Relaxed surfaces of PtFe2 (I4/mmm)

Miller indices refer to the conventional cell with roughly a = 2.9 Å, c = 9.4 Å. A slab's termination, or an adsorbate's site, needn't be the most stable one. Unless it was free, the lattice is the bulk crystal's, which may come from another functional.

A (103) slab (10 Fe and 5 Pt atoms, net moment 32.8 μB), relaxed in r2SCAN:
15
Lattice="2.9012 0 0 -1.4506 6.4177 0 0 0 22.8747" pbc="T T F"
Fe 0 2.74 7.065
Fe 1.451 0.663 7.198
Pt 1.451 4.926 7.244
Fe 0 0.612 9.238
Pt 1.451 2.775 9.242
Fe 0 4.997 9.356
Pt 1.451 0.516 11.437
Fe 1.451 4.74 11.402
Fe 0 2.71 11.473
Fe 1.451 2.453 13.519
Fe 0 0.42 13.637
Pt 0 4.674 13.633
Pt 0 2.524 15.631
Fe 1.451 0.369 15.677
Fe 1.451 4.71 15.809

A (101) slab (8 Fe and 4 Pt atoms, net moment 26.4 μB), relaxed in r2SCAN:
12
Lattice="2.9012 0 0 -1.4506 4.9349 0 0 0 24.3334" pbc="T T F"
Fe 1.451 1.449 7.203
Pt 1.45 4.237 7.776
Fe 0 2.298 8.893
Fe 1.45 0.319 9.704
Pt 1.451 3.309 10.837
Fe 0 1.196 11.578
Fe 0 4.41 12.755
Pt 1.45 2.296 13.496
Fe 0 0.352 14.629
Fe 0 3.308 15.44
Pt 1.451 1.369 16.558
Fe 1.45 4.157 17.13

A (110) slab (10 Fe and 5 Pt atoms, net moment 32.7 μB), relaxed in r2SCAN:
15
Lattice="4.1029 0 0 -2.0515 4.7169 0 0 0 22.4258" pbc="T T F"
Fe 2.051 1.593 7.061
Fe 0 3.124 7.061
Pt 0 0 7.187
Fe 0 1.677 9.112
Fe 2.051 3.04 9.112
Pt 2.051 0 9.192
Pt 0 0 11.213
Fe 2.051 1.671 11.213
Fe 0 3.045 11.213
Pt 2.051 0 13.234
Fe 0 1.677 13.314
Fe 2.051 3.04 13.314
Pt 0 0 15.239
Fe 2.051 1.593 15.365
Fe 0 3.124 15.365

A (102) slab (18 Fe and 9 Pt atoms, net moment 59.3 μB), relaxed in r2SCAN:
27
Lattice="2.9012 0 0 0 11.0753 0 0 0 24.8315" pbc="T T F"
Fe 0 5.944 7.217
Pt 1.451 3.762 7.499
Fe 0 1.577 7.841
Fe 1.451 10.562 8.27
Pt 0 8.37 8.439
Fe 1.451 6.232 9.085
Fe 0 4.161 9.54
Pt 1.451 1.925 9.995
Fe 0 10.817 10.233
Fe 1.451 8.757 10.595
Pt 0 6.594 11.214
Fe 1.451 4.39 11.524
Fe 0 2.426 12.175
Pt 1.451 0.218 12.416
Fe 0 9.085 12.657
Fe 1.451 7.121 13.307
Pt 0 4.917 13.618
Fe 1.451 2.754 14.237
Fe 0 0.694 14.598
Pt 1.451 9.586 14.836
Fe 0 7.35 15.291
Fe 1.451 5.28 15.746
Pt 0 3.141 16.393
Fe 1.451 0.949 16.562
Fe 0 9.934 16.991
Pt 1.451 7.749 17.332
Fe 0 5.567 17.615
